Relaxed structures from a DFT study of Ga on Zr's site next to a vacancy of O in ZrO2 (P21/c); on the O site with 3 Zr at 2.05 to 2.16 Å

They can include metastable forms, forms that only their symmetry keeps from distorting, and reference structures, such as a clean host or a free molecule. Many lattices were held, and may come from another functional. Learned potentials proposed many of the starting structures, and made any amorphous part.

A supercell with the defect (1 Ga, 95 O and 47 Zr atoms, charge +1), relaxed in r2SCAN:
143
Lattice="-4.2917 -10.4497 -5.2508 4.2917 -10.4497 5.2508 -11.1685 5.2249 5.2802" pbc="T T T"
Zr -3.391 -10.249 -3.744
O -4.956 -9.103 -2.75
O -4.489 -11.785 -2.49
O -4.475 -6.552 -2.503
O -2.609 -14.771 -1.835
O -2.628 -9.558 -1.827
O -7.755 -9.521 -1.845
O -2.62 -4.347 -1.81
Zr -6.061 -10.669 -1.512
Zr -6.052 -5.436 -1.509
Zr -3.818 -13.282 -1.097
Zr -8.968 -8.055 -1.088
Zr -3.826 -8.06 -1.106
O -2.092 -17.412 -0.81
O -2.09 -12.181 -0.796
O -7.266 -12.15 -0.762
O -12.459 -6.933 -0.774
O -7.277 -6.904 -0.753
O -2.104 -6.939 -0.809
O -0.261 -19.718 -0.163
O -5.388 -14.412 -0.101
O -0.19 -14.394 -0.113
O -10.54 -9.173 -0.094
O -5.391 -9.179 -0.11
O -0.265 -9.152 -0.117
O -10.558 -3.953 -0.1
O -0.248 -3.972 -0.114
O -5.379 -3.949 -0.112
O -4.913 -11.727 0.135
O -10.096 -6.5 0.134
O -4.919 -6.495 0.13
O -3.037 -13.978 0.797
O -8.19 -8.751 0.799
O -3.053 -8.728 0.801
O -13.397 -3.487 0.826
O -8.188 -3.549 0.782
O -3.042 -3.49 0.793
Zr -1.334 -18.08 1.103
Zr -1.342 -12.852 1.114
Zr -6.497 -12.845 1.124
Zr -11.651 -7.623 1.122
Zr -6.489 -7.618 1.123
Zr -1.364 -7.578 1.094
Zr -11.658 -2.396 1.11
Zr -6.483 -2.413 1.113
Zr -1.325 -2.379 1.106
Zr -4.249 -15.469 1.53
Zr 0.902 -15.455 1.541
Zr -4.248 -10.233 1.528
Zr 0.768 -10.153 1.492
Zr -9.41 -5.008 1.541
Zr -4.248 -4.989 1.525
Zr 0.901 -5.015 1.527
Zr -4.252 0.209 1.53
Zr -9.411 -10.213 1.557
O -2.541 -16.608 1.843
O -2.518 -11.346 1.838
O -2.535 -6.1 1.831
O -7.699 -11.339 1.87
O -7.738 -6.196 1.927
O -12.835 -6.123 1.857
O -7.684 -0.921 1.858
O -2.541 -0.907 1.851
O -5.833 -14.347 2.52
O -0.663 -14.321 2.516
O -10.975 -9.086 2.541
O -5.807 -9.109 2.533
O -0.657 -9.094 2.498
O -10.981 -3.887 2.528
O -5.822 -3.89 2.517
O -0.66 -3.882 2.517
O -5.819 1.337 2.514
O -5.366 -17.017 2.748
O -0.154 -11.769 2.734
O -0.192 -6.579 2.749
O -5.35 -11.798 2.754
O -10.492 -11.722 2.788
O -10.5 -6.558 2.786
O -5.354 -6.558 2.763
O -10.505 -1.349 2.76
O -5.344 -1.345 2.761
O 1.76 -9.667 3.284
O -3.474 -14.772 3.411
O -3.462 -9.553 3.424
O -8.608 -4.282 3.39
O -3.47 -4.316 3.427
O -8.624 0.91 3.449
O -8.657 -14.802 3.451
O -8.599 -9.465 3.486
Zr -6.942 -15.905 3.74
Zr -6.924 -10.685 3.742
Zr -12.094 -5.44 3.746
Zr -1.749 -5.441 3.74
Zr -12.066 -10.659 3.761
Zr -1.777 -10.692 3.754
Zr -6.92 -5.43 3.757
Zr -12.067 -0.223 3.757
Zr -6.921 -0.215 3.758
Zr -9.863 -13.293 4.149
Zr 0.528 -8.098 4.139
Zr -4.689 -13.298 4.157
Zr 0.519 -13.255 4.156
Zr -9.837 -8.007 4.201
Zr -4.647 -8.048 4.15
Zr -9.824 -2.836 4.157
Zr -4.672 -2.833 4.163
Zr -9.882 2.416 4.206
O 2.221 -12.122 4.432
O -8.125 -12.175 4.457
O -2.977 -12.165 4.471
O -2.955 -6.936 4.462
O -8.136 -1.705 4.482
O -8.218 -6.738 4.719
O -1.08 -9.19 5.123
O -6.25 -3.955 5.136
O -6.266 -9.161 5.175
O -10.945 -11.734 5.408
O -5.782 -11.713 5.382
O -0.63 -11.732 5.376
O -10.942 -6.459 5.417
O -5.749 -6.519 5.395
O -0.603 -6.522 5.37
O -10.928 -1.279 5.398
O -5.784 -1.263 5.402
O -10.882 3.897 5.44
O -3.9 -8.761 6.04
O 1.276 -8.79 5.991
O -9.021 -3.633 6.022
O -9.068 1.695 6.044
O -3.916 -3.522 6.068
O -9.097 -8.592 6.192
Zr -7.261 -7.726 6.334
Zr -2.2 -7.618 6.367
Zr -7.351 -2.381 6.381
Zr -5.072 -10.255 6.817
Zr -5.162 -4.975 6.807
O -8.524 -11.294 7.071
O -3.469 -6.177 7.124
O -8.568 -0.923 7.123
O -6.621 -3.763 7.743
O -6.632 -9.092 7.808
O -6.721 -6.414 7.939
Ga -7.866 -5.399 9.203
